Relaxed structures from a DFT study of these cases:
- an O vacancy near the interface of amorphous Al2O3 on amorphous In3GaZn2O8
- an O vacancy with added 2 H near the interface of amorphous Al2O3 on amorphous In3GaZn2O8

They can include metastable forms and reference structures, such as a clean host or a free molecule. Learned potentials proposed many of the starting structures, and made any amorphous part.

A periodic cell (Al52Ga10H2In30O157Zn20, charge +4), relaxed in r2SCAN:
271
Lattice="11 0 0 0 11 0 0 0 26.1985" pbc="T T T"
O 0.324 10.038 0.217
O 7.537 9.463 0.272
In 8.23 3.518 0.394
O 5.453 7.11 0.404
In 2.547 3.74 0.601
Zn 3.609 0.32 0.735
Zn 6.915 0.232 0.785
O 9.148 5.213 0.998
Ga 5.708 5.268 0.986
O 6.021 3.233 1.123
In 3.442 7.434 1.105
In 9.396 9.101 1.09
O 1.308 7.712 1.173
O 3.841 5.205 1.388
In 0.045 6.025 1.402
Zn 0.055 2.455 1.592
O 9.199 2.241 1.698
O 3.273 9.665 1.719
O 3.308 2.039 1.867
Zn 1.34 9.688 1.95
O 1.013 4.013 2.263
O 5.844 0.114 2.43
O 9.411 7.5 2.44
O 0.858 0.797 2.499
O 8.847 10.523 2.583
O 6.455 5.693 2.735
Zn 8.396 5.758 2.705
In 5.348 2.138 2.752
O 3.966 7.267 3.148
Ga 10.34 0.135 3.447
Ga 2.331 1.529 3.396
Zn 4.164 5.211 3.371
Zn 8.892 2.752 3.514
In 4.307 9.479 3.531
O 0.547 6.543 3.643
O 0.225 9.461 3.623
O 7.173 2.006 3.899
O 9.401 4.543 4.012
Ga 10.174 7.761 4.136
In 7.274 10.71 4.117
O 3.509 0.371 4.25
O 4.695 3.523 4.186
Zn 2.314 7.133 4.235
In 0.607 4.473 4.301
O 6.142 8.942 4.262
O 10.053 1.499 4.607
In 6.384 6.901 4.614
O 1.728 2.552 4.818
O 2.648 5.305 4.78
O 8.516 7.145 5.062
O 2.979 8.705 5.189
Zn 1.213 9.49 5.311
In 6.362 2.879 5.61
O 8.754 10.179 5.665
O 6.806 4.99 5.761
O 6.303 0.551 5.9
In 3.168 3.763 5.937
O 10.84 8.147 5.929
Zn 4.277 0.54 5.992
In 8.934 5.062 6.049
O 0.073 4.831 6.333
O 5.229 6.965 6.394
In 9.197 1.058 6.471
Zn 1.207 1.537 6.46
O 4.543 2.411 6.608
O 8.221 2.976 6.745
O 1.363 10.625 6.81
In 8.854 8.433 6.877
Zn 0.403 6.583 7.03
In 3.88 8.294 7.083
Zn 5.816 5.439 7.416
O 2.131 2.907 7.615
O 4.328 10.354 7.588
O 10.726 1.67 7.665
O 9.368 6.487 7.679
O 1.814 7.787 7.871
In 6.446 10.839 7.869
O 7.192 8.875 8.134
Ga 0.914 9.489 8.152
O 8.333 0.626 8.403
O 4.253 4.733 8.376
In 3.974 2.636 8.665
O 5.952 1.78 8.767
In 7.839 2.822 8.83
O 10.172 9.235 8.825
In 0.434 3.065 8.958
O 6.918 4.823 9.044
Zn 8.697 5.667 9.277
O 4.382 8.152 9.271
O 9.567 3.913 9.686
In 3.837 10.195 9.724
Zn 2.4 7.484 9.761
O 1.739 9.785 9.789
O 3.206 1.19 10.031
In 6.519 8.219 9.96
In 9.337 0.103 10.12
O 1.897 3.634 10.346
In 5.032 5.06 10.291
Ga 10.206 8.091 10.352
O 5.938 10.41 10.379
O 10.79 1.521 10.544
O 8.531 7.248 10.475
O 0.612 6.942 10.556
Zn 1.397 0.496 10.658
Zn 6.084 1.562 10.706
O 8.003 1.718 10.908
O 4.82 3.057 10.941
O 3.295 6.302 11.076
O 6.046 6.582 11.31
Ga 3.047 2.609 11.536
In 1.525 5.263 11.622
O 9.893 9.543 11.568
In 9.451 3.04 11.742
O 3.586 9.517 11.889
Zn 7.905 6.369 12.178
Zn 5.382 10.395 12.276
O 2.043 1.223 12.39
In 4.431 7.519 12.391
O 10.913 4.348 12.573
O 8.027 4.475 12.638
O 3.026 4.067 12.719
O 6.111 8.756 12.828
O 4.858 0.995 13.303
Ga 9.864 8.896 13.327
H 5.617 1.58 13.474
O 9.95 1.709 13.463
In 2.265 9.536 13.476
O 8.586 7.562 13.579
O 0.581 8.235 13.643
Ga 0.776 1.448 13.677
O 3.316 7.747 14.087
Al 0.095 4.298 14.314
Al 7.968 4.292 14.364
Zn 3.026 4.095 14.518
In 7.096 8.688 14.641
O 1.081 10.877 14.59
O 1.317 5.499 14.702
O 7.502 2.604 14.759
O 1.094 2.898 14.771
O 9.302 9.902 14.836
Ga 4.66 0.182 15.029
Al 0.851 7.162 15.04
O 9.556 4.652 15.116
O 6.381 10.561 15.207
In 9.135 1.105 15.307
O 7.214 5.602 15.323
O 3.339 9.978 15.435
H 6.838 2.536 15.466
O 3.974 5.784 15.842
O 10.286 7.333 15.857
Al 3.729 7.614 15.873
O 5.611 7.679 15.919
Al 8.833 6.3 16.072
O 5.161 1.497 16.233
O 1.997 7.281 16.345
Al 1.799 10.601 16.28
O 2.964 3.591 16.372
Al 5.686 5.797 16.351
Al 9.765 8.996 16.364
O 8.11 8.164 16.622
O 10.425 2.173 16.659
Al 1.23 2.69 16.659
Al 2.251 5.394 16.652
O 2.107 1.19 16.869
O 0.304 9.754 16.936
Al 6.347 0.252 16.989
O 8.149 0.337 16.985
Al 4.447 2.896 17.115
O 5.728 4.121 17.115
O 0.625 4.41 17.078
Al 9.831 3.765 17.333
O 8.883 5.313 17.536
Al 6.463 8.167 17.542
O 8.123 3.003 17.607
O 5.546 9.797 17.56
O 6.533 6.323 17.939
O 3.953 7.76 17.896
Al 7.267 4.506 18.039
O 2.605 10.213 18.099
Al 8.102 1.458 18.389
O 2.547 5.394 18.415
Al 4.099 9.399 18.464
O 4.037 2.184 18.629
O 6.414 1.05 18.683
O 1.385 2.619 18.733
Al 0.876 9.603 18.686
Al 2.5 1.126 18.795
O 10.139 3.517 19.15
Al 1.15 4.435 19.097
Al 2.823 6.99 19.066
O 1.397 8.007 19.24
O 10.18 9.102 19.247
O 6.804 8.424 19.273
O 0.831 0.257 19.495
O 9.326 0.944 19.506
Al 10.873 1.913 19.547
O 0.048 5.766 19.474
Al 7.206 6.721 19.72
O 7.503 4.705 19.81
Al 10.661 7.441 19.933
Al 5.083 1.533 19.95
Al 9.435 5.038 19.964
O 8.917 6.799 20.042
O 4.5 9.339 20.182
Al 9.434 10.322 20.261
O 3.375 0.743 20.423
Al 6.29 9.661 20.495
O 3.509 6.726 20.68
O 1.846 4.278 20.878
O 5.985 6.302 20.928
O 5.916 2.812 20.97
O 7.955 10.001 21.033
O 5.817 0.348 21.151
O 0.428 1.919 21.253
Al 6.156 4.56 21.317
Al 0.891 0.201 21.456
O 1.903 9.758 21.472
Al 3.633 10.248 21.497
O 9.832 4.626 21.638
Al 2.912 5.432 21.689
O 0.075 7.426 21.66
O 10.338 10.444 21.74
Al 4.899 7.432 21.793
Al 1.346 3.092 22.092
O 6.159 8.716 22.077
Al 6.571 1.625 22.246
O 4.347 4.527 22.255
Al 1.616 8.14 22.399
Al 0.066 5.758 22.542
O 3.535 8.444 22.601
O 8.194 2.289 22.685
Al 7.591 9.541 22.702
O 7.171 4.818 22.824
O 1.857 6.307 22.802
O 2.719 2.368 22.977
Al 8.816 4.095 22.994
O 4.01 10.941 23.188
O 0.634 4.057 23.331
O 0.994 0.382 23.383
Al 10.446 10.013 23.44
O 7.044 0.068 23.522
Al 4.132 3.283 23.477
O 8.993 8.893 23.53
O 5.566 2.253 23.65
O 5.055 6.704 23.58
Al 2.631 0.804 23.822
O 9.763 5.852 23.787
O 0.712 8.795 23.883
Al 6.477 5.805 24.135
Al 4.081 8.053 24.233
Al 8.57 1.527 24.266
Al 5.412 10.894 24.303
Al 9.207 7.351 24.448
O 9.844 0.334 24.59
O 9.347 3.335 24.62
O 7.478 7.132 24.8
O 5.338 9.185 24.837
Al 0.071 3.835 24.96
O 3.985 3.354 25.255
Al 0.534 0.581 25.382
O 2.767 7.994 25.353
O 2.35 0.513 25.497
O 6.436 4.629 25.464
O 7.444 1.796 25.632
Al 5.676 2.6 25.559
Al 0.969 8.379 25.636
O 5.182 0.782 25.836
O 0.529 2.324 25.85
O 10.223 7.716 25.838
Al 6.507 8.247 25.801
O 0.979 4.962 25.964

A periodic cell (Al52Ga10H2In30O157Zn20, charge +2), relaxed in r2SCAN:
271
Lattice="11 0 0 0 11 0 0 0 26.1985" pbc="T T T"
O 0.326 10.049 0.233
O 7.531 9.453 0.284
In 8.216 3.509 0.406
O 5.423 7.107 0.396
In 2.538 3.709 0.629
Zn 6.923 0.232 0.789
Zn 3.616 0.31 0.758
O 9.173 5.191 0.982
Ga 5.692 5.263 0.99
O 6.015 3.222 1.125
In 3.425 7.425 1.126
In 9.399 9.107 1.1
O 1.297 7.716 1.181
O 3.829 5.189 1.407
In 0.058 6.013 1.431
Zn 0.048 2.395 1.638
O 9.183 2.228 1.696
O 3.273 9.651 1.732
O 3.302 2.018 1.89
Zn 1.341 9.718 1.967
O 1.028 3.954 2.283
O 5.844 0.112 2.414
O 9.438 7.473 2.408
O 0.87 0.774 2.574
O 8.854 10.524 2.579
O 6.489 5.695 2.685
Zn 8.423 5.729 2.701
In 5.344 2.126 2.759
O 3.964 7.241 3.162
Zn 4.121 5.165 3.402
Ga 10.325 0.089 3.524
Ga 2.349 1.542 3.458
Zn 8.882 2.73 3.518
O 0.564 6.496 3.625
O 0.227 9.424 3.621
In 4.287 9.463 3.554
O 7.169 1.972 3.914
O 9.425 4.517 3.998
Ga 10.187 7.722 4.112
In 7.264 10.705 4.125
O 4.712 3.506 4.185
O 6.147 8.934 4.218
O 3.551 0.369 4.264
In 0.638 4.422 4.322
Zn 2.316 7.103 4.267
O 10.06 1.518 4.61
In 6.382 6.888 4.55
O 2.652 5.277 4.818
O 1.78 2.57 4.882
O 8.517 7.126 4.997
O 2.944 8.706 5.187
Zn 1.177 9.472 5.341
In 6.328 2.876 5.602
O 8.846 10.175 5.553
O 6.832 4.989 5.668
O 10.832 8.095 5.896
Zn 4.316 0.522 6.018
O 6.353 0.513 5.969
In 8.941 5.024 6.036
In 3.154 3.873 6.167
O 0.088 4.817 6.327
O 5.133 6.906 6.252
In 9.153 1.048 6.459
Zn 1.179 1.558 6.484
O 4.537 2.385 6.616
O 8.159 2.966 6.735
In 8.856 8.415 6.804
O 1.236 10.634 6.82
Zn 0.372 6.56 7.061
In 3.855 8.248 7.072
Zn 5.843 5.463 7.309
O 10.649 1.819 7.586
O 9.342 6.452 7.641
O 4.298 10.318 7.591
O 2.127 2.821 7.71
O 1.75 7.777 7.86
O 7.133 8.754 7.921
In 6.428 10.776 7.974
O 4.167 4.702 8.101
Ga 0.875 9.48 8.171
O 8.335 0.573 8.38
In 3.999 2.547 8.692
In 7.795 2.791 8.818
O 10.13 9.206 8.809
O 5.946 1.711 8.93
O 6.828 4.848 8.932
In 0.4 3.039 9.025
Zn 8.649 5.628 9.244
O 4.345 8.004 9.155
O 9.488 3.888 9.654
In 3.876 10.117 9.746
Zn 2.255 7.555 9.801
In 6.514 8.067 9.778
O 1.751 9.721 9.79
In 9.295 0.085 10.136
O 3.233 1.127 10.068
In 4.799 5.234 10.061
O 6.05 10.115 10.183
O 1.813 3.747 10.375
O 8.472 7.207 10.423
Ga 10.122 8.084 10.358
O 10.81 1.444 10.485
O 0.508 6.936 10.592
Zn 1.439 0.443 10.705
O 4.638 3.263 10.736
O 7.998 1.742 10.866
Zn 6.03 1.887 10.921
O 3.193 6.362 11.04
O 5.973 6.54 11.198
Ga 2.952 2.729 11.515
O 9.814 9.534 11.552
In 9.391 3.009 11.734
In 1.466 5.353 11.775
O 3.724 9.499 11.83
Zn 5.618 10.258 12.136
Zn 7.82 6.433 12.187
O 2.028 1.319 12.367
In 4.429 7.499 12.366
O 10.85 4.21 12.476
O 7.965 4.506 12.617
O 5.812 1.119 12.736
O 3.051 4.116 12.745
O 6.187 8.6 12.825
H 6.668 1.317 13.154
Ga 9.958 8.921 13.336
O 9.965 1.645 13.448
O 8.654 7.578 13.569
Ga 0.809 1.481 13.708
O 0.713 8.457 13.67
In 2.646 9.745 13.706
O 1.21 5.658 14.125
O 3.347 7.694 14.069
Al 0.067 4.333 14.2
Al 7.958 4.311 14.34
Zn 3.13 4.479 14.516
Ga 4.709 0.41 14.557
In 7.112 8.705 14.646
O 7.568 2.606 14.732
O 1.185 10.983 14.683
O 1.062 2.986 14.757
O 9.34 9.919 14.839
Al 0.924 7.201 14.912
O 9.563 4.699 15.051
O 6.364 10.601 15.096
In 9.174 1.095 15.312
H 6.781 2.438 15.287
O 7.228 5.62 15.316
O 4.003 5.774 15.837
O 10.336 7.346 15.774
Al 3.635 7.694 15.918
O 3.046 9.437 15.876
Al 8.898 6.292 16.004
O 5.611 7.687 15.961
O 5.215 1.577 16.069
Al 5.714 5.844 16.348
O 1.941 6.978 16.316
Al 9.807 8.978 16.326
O 2.971 3.606 16.366
Al 1.772 10.56 16.366
Al 1.246 2.697 16.58
O 8.15 8.175 16.613
O 10.438 2.191 16.669
Al 6.267 0.258 16.843
Al 2.335 5.311 16.845
O 8.087 0.36 16.938
O 2.071 1.186 16.936
Al 4.486 2.889 17.047
O 0.258 9.763 17.032
O 5.736 4.16 17.131
O 0.668 4.408 17.084
Al 9.855 3.764 17.363
O 8.914 5.322 17.498
Al 6.503 8.2 17.527
O 5.545 9.801 17.537
O 8.144 3.019 17.648
O 3.884 7.734 17.945
Al 7.288 4.53 18.024
O 6.569 6.347 17.953
O 2.563 10.285 18.299
Al 8.041 1.442 18.351
Al 4.064 9.41 18.397
O 6.357 1.049 18.638
O 4.045 2.186 18.571
O 2.571 5.356 18.579
Al 2.497 1.164 18.81
Al 0.85 9.627 18.773
O 1.381 2.623 18.85
Al 2.8 7.002 19.142
O 10.157 3.548 19.182
Al 1.126 4.414 19.19
O 1.372 8.011 19.293
O 6.808 8.446 19.272
O 10.166 9.106 19.341
O 9.265 0.979 19.508
O 0.04 5.779 19.515
O 0.73 0.268 19.595
Al 10.842 1.922 19.592
Al 7.199 6.744 19.714
O 7.51 4.722 19.814
Al 5.078 1.561 19.912
Al 9.427 5.054 19.997
Al 10.647 7.452 19.978
O 8.905 6.808 20.084
O 4.483 9.389 20.151
Al 9.424 10.37 20.283
O 3.361 0.84 20.46
Al 6.269 9.691 20.467
O 3.49 6.747 20.752
O 5.974 6.321 20.929
O 5.909 2.837 20.959
O 1.805 4.308 20.972
O 7.932 10.031 21.03
O 5.8 0.377 21.143
O 0.359 1.945 21.326
Al 6.169 4.58 21.303
Al 0.843 0.227 21.502
O 1.897 9.806 21.515
Al 3.627 10.32 21.459
O 9.831 4.632 21.668
O 0.079 7.429 21.705
Al 2.901 5.447 21.758
Al 4.887 7.454 21.806
O 10.289 10.473 21.799
O 6.138 8.742 22.066
Al 6.553 1.649 22.231
Al 1.315 3.095 22.15
O 4.339 4.533 22.289
Al 1.622 8.163 22.43
Al 0.069 5.761 22.582
O 3.52 8.456 22.628
O 8.177 2.299 22.694
Al 7.575 9.553 22.686
O 7.167 4.829 22.827
O 1.851 6.325 22.873
O 2.699 2.371 23.016
Al 8.81 4.101 23.016
O 4.007 10.954 23.187
O 0.973 0.403 23.436
O 0.62 4.068 23.39
O 7.042 0.076 23.526
Al 4.12 3.281 23.494
O 8.959 8.885 23.538
Al 10.409 10.004 23.477
O 5.052 6.717 23.589
O 5.559 2.258 23.652
Al 2.628 0.797 23.842
O 9.745 5.852 23.812
O 0.702 8.818 23.906
Al 6.463 5.804 24.141
Al 4.072 8.059 24.249
Al 8.544 1.513 24.266
Al 5.407 10.897 24.3
Al 9.185 7.351 24.464
O 9.816 0.325 24.622
O 9.332 3.328 24.637
O 7.463 7.121 24.823
O 5.335 9.19 24.842
Al 0.049 3.833 25.011
O 3.977 3.346 25.273
Al 0.53 0.583 25.384
O 2.76 8.005 25.371
O 2.354 0.514 25.52
O 6.418 4.625 25.466
O 7.428 1.79 25.636
Al 5.665 2.593 25.566
Al 0.963 8.388 25.654
O 5.171 0.779 25.833
O 10.214 7.738 25.834
Al 6.492 8.246 25.813
O 0.517 2.316 25.883
O 0.981 4.955 26

A periodic cell (Al52Ga10H2In30O157Zn20, charge +1, net moment 1 μB), relaxed in r2SCAN:
271
Lattice="11 0 0 0 11 0 0 0 26.1985" pbc="T T T"
O 7.543 9.481 0.249
O 0.338 10.072 0.211
In 8.238 3.526 0.41
In 2.558 3.752 0.643
O 5.543 7.166 0.618
Zn 6.941 0.244 0.815
Zn 3.604 0.343 0.776
O 9.227 5.19 1.015
Ga 5.732 5.279 1.048
In 3.47 7.461 1.104
In 9.397 9.114 1.085
O 5.983 3.2 1.155
O 1.32 7.736 1.163
O 3.856 5.224 1.418
In 0.093 6.034 1.43
Zn 0.051 2.438 1.628
O 9.185 2.247 1.718
O 3.275 9.678 1.74
O 3.297 2.045 1.912
Zn 1.34 9.719 1.958
O 1.041 3.994 2.279
O 5.851 0.121 2.433
O 9.445 7.501 2.418
O 0.865 0.801 2.558
O 8.854 10.529 2.574
Zn 8.455 5.742 2.716
In 5.334 2.131 2.796
O 6.523 5.639 2.76
O 3.943 7.267 3.17
Zn 4.12 5.193 3.414
Ga 10.329 0.109 3.499
Ga 2.341 1.548 3.464
Zn 8.874 2.743 3.539
O 0.568 6.525 3.634
O 0.242 9.451 3.633
In 4.287 9.466 3.568
O 7.166 1.979 3.942
O 9.44 4.521 4.021
Ga 10.19 7.75 4.128
In 7.265 10.707 4.144
O 4.704 3.532 4.213
O 6.154 8.933 4.212
O 3.547 0.381 4.275
In 0.644 4.449 4.328
Zn 2.317 7.133 4.292
O 10.05 1.511 4.611
In 6.402 6.897 4.572
O 2.654 5.3 4.829
O 1.771 2.585 4.88
O 8.532 7.139 5.021
O 2.96 8.724 5.226
Zn 1.188 9.491 5.363
In 6.325 2.887 5.628
O 8.834 10.166 5.576
O 6.839 5.003 5.689
O 10.84 8.117 5.913
Zn 4.307 0.509 6.044
O 6.341 0.498 5.985
In 8.95 5.025 6.058
In 3.162 3.88 6.16
O 0.099 4.838 6.335
O 5.18 6.97 6.301
In 9.149 1.049 6.464
Zn 1.189 1.572 6.493
O 4.529 2.38 6.618
O 8.156 2.968 6.746
In 8.855 8.425 6.847
O 1.255 10.649 6.851
Zn 0.386 6.58 7.065
In 3.883 8.287 7.135
Zn 5.857 5.492 7.323
O 10.647 1.854 7.562
O 4.285 10.338 7.64
O 2.126 2.845 7.709
O 9.358 6.459 7.659
O 1.78 7.777 7.877
O 7.169 8.772 8.037
In 6.412 10.777 8.006
O 4.171 4.724 8.082
Ga 0.931 9.485 8.204
O 8.335 0.573 8.373
In 3.996 2.565 8.692
In 7.774 2.782 8.839
O 10.174 9.205 8.814
O 5.934 1.725 8.924
O 6.836 4.82 8.918
In 0.387 3.042 9.032
Zn 8.63 5.624 9.243
O 4.344 8.07 9.259
O 9.468 3.874 9.665
Zn 2.308 7.522 9.809
O 1.794 9.7 9.84
In 3.925 10.148 9.889
O 3.205 1.139 10.047
In 4.839 5.205 10.045
In 6.546 8.204 9.956
In 9.267 0.064 10.133
O 6.043 10.249 10.24
Ga 10.161 8.066 10.341
O 10.79 1.421 10.45
O 1.815 3.709 10.383
O 8.51 7.21 10.425
O 0.546 6.927 10.601
Zn 1.409 0.437 10.671
O 4.635 3.26 10.735
Zn 5.986 1.674 10.93
O 7.967 1.685 10.859
O 3.205 6.299 11.049
O 6.024 6.504 11.141
Ga 2.987 2.649 11.491
O 9.84 9.523 11.534
In 9.345 2.935 11.743
In 1.442 5.308 11.779
O 3.74 9.527 12.012
Zn 7.859 6.357 12.124
O 2.044 1.241 12.343
O 10.823 4.117 12.444
In 4.479 7.43 12.356
O 7.94 4.477 12.58
O 5.35 1.251 12.703
O 6.239 8.57 12.658
Zn 5.541 10.359 12.724
O 2.849 3.959 12.833
H 4.591 5.426 13.159
Ga 9.916 8.928 13.301
O 9.961 1.476 13.356
O 8.693 7.517 13.516
Ga 0.793 1.43 13.638
In 2.455 9.54 13.635
O 0.638 8.387 13.688
O 1.107 5.654 14.043
O 3.341 7.6 14.036
Ga 5.828 2.094 14.238
Al 0.059 4.281 14.161
H 5.236 3.611 14.25
Al 7.938 4.256 14.3
Zn 3.702 4.51 14.368
In 7.129 8.533 14.542
O 7.6 2.547 14.598
O 1.267 10.95 14.616
O 0.953 2.891 14.734
O 6.385 10.482 14.661
O 9.373 9.895 14.828
Al 0.849 7.115 14.915
O 9.544 4.655 15.004
In 9.087 1.077 15.231
O 7.241 5.596 15.3
O 3.087 9.434 15.725
O 10.307 7.269 15.82
O 4.04 5.762 15.862
Al 3.643 7.671 15.866
O 5.636 7.665 15.906
O 5.222 1.554 15.953
Al 8.918 6.154 15.991
Al 6.137 0.055 16.29
O 2.995 3.548 16.266
O 1.946 6.925 16.261
Al 9.814 8.935 16.296
Al 1.826 10.541 16.299
Al 5.754 5.838 16.366
Al 1.207 2.655 16.506
O 8.147 8.207 16.58
O 10.36 2.107 16.655
Al 2.343 5.214 16.711
O 7.83 0.361 16.806
O 2.046 1.166 16.899
Al 4.502 2.857 16.973
O 0.64 4.336 17.03
O 0.288 9.738 16.955
O 5.722 4.158 17.161
Al 9.775 3.617 17.409
O 5.52 9.812 17.369
O 8.858 5.181 17.484
Al 6.546 8.233 17.471
O 8.03 2.887 17.822
O 6.582 6.384 17.946
O 3.872 7.758 17.857
Al 7.244 4.456 18.091
O 2.598 10.269 18.218
Al 4.1 9.416 18.341
Al 7.901 1.235 18.356
O 4.178 2.053 18.479
O 2.549 5.316 18.458
Al 2.515 1.147 18.744
Al 0.834 9.638 18.694
O 1.408 2.604 18.816
Al 2.711 6.983 18.95
O 6.442 0.614 19.15
Al 1.108 4.397 19.115
O 10.172 3.516 19.191
O 1.324 8.015 19.166
O 6.83 8.548 19.218
O 10.147 9.115 19.283
O 9.319 0.901 19.366
O 0.021 5.773 19.443
O 0.79 0.24 19.56
Al 10.867 1.88 19.557
Al 7.194 6.813 19.69
O 7.481 4.768 19.849
Al 10.651 7.458 19.915
Al 5.057 1.567 19.985
Al 9.415 5.061 19.973
O 8.906 6.83 20.031
O 4.523 9.384 20.129
Al 6.363 10.005 20.284
Al 9.463 10.373 20.273
O 3.328 0.906 20.423
O 3.413 6.808 20.555
O 1.817 4.342 20.913
O 5.907 6.413 20.863
O 5.904 2.857 20.969
O 7.951 10.236 21.066
O 0.417 1.932 21.288
Al 6.108 4.659 21.324
Al 4.808 7.788 21.304
O 5.553 0.387 21.384
Al 0.94 0.219 21.483
O 2.053 9.841 21.541
Al 3.775 10.497 21.494
O 9.819 4.657 21.644
O 0.129 7.449 21.629
Al 2.924 5.527 21.656
O 10.393 10.433 21.746
O 6.155 8.806 21.952
Al 1.351 3.122 22.105
O 4.342 4.595 22.205
Al 6.491 1.695 22.312
Al 1.675 8.181 22.396
Al 0.09 5.782 22.544
O 3.607 8.308 22.583
O 8.152 2.305 22.695
Al 7.531 9.596 22.659
O 7.158 4.873 22.826
O 1.87 6.334 22.817
O 2.743 2.435 23.011
Al 8.792 4.106 22.983
O 0.621 4.075 23.347
O 3.96 10.933 23.301
O 1.002 0.438 23.436
Al 10.42 10.015 23.442
Al 4.123 3.42 23.519
O 8.948 8.916 23.478
O 7 0.099 23.565
O 5.565 2.404 23.689
O 9.791 5.902 23.782
Al 2.634 0.881 23.89
O 0.715 8.823 23.866
O 4.965 6.443 24.068
Al 6.514 5.771 24.236
Al 4.106 7.914 24.215
Al 8.531 1.525 24.271
Al 9.208 7.393 24.43
Al 5.388 10.808 24.358
O 9.815 0.336 24.578
O 9.319 3.368 24.607
O 7.513 7.123 24.847
O 5.351 9.102 24.819
Al 0.046 3.866 24.977
O 3.986 3.398 25.301
O 2.781 8.05 25.35
Al 0.513 0.616 25.374
O 2.331 0.63 25.566
Al 5.665 2.594 25.595
O 6.562 4.611 25.574
Al 0.987 8.413 25.629
O 7.44 1.792 25.659
O 5.168 0.771 25.836
O 10.23 7.778 25.809
Al 6.513 8.221 25.834
O 0.441 2.344 25.867
O 0.999 4.968 25.977
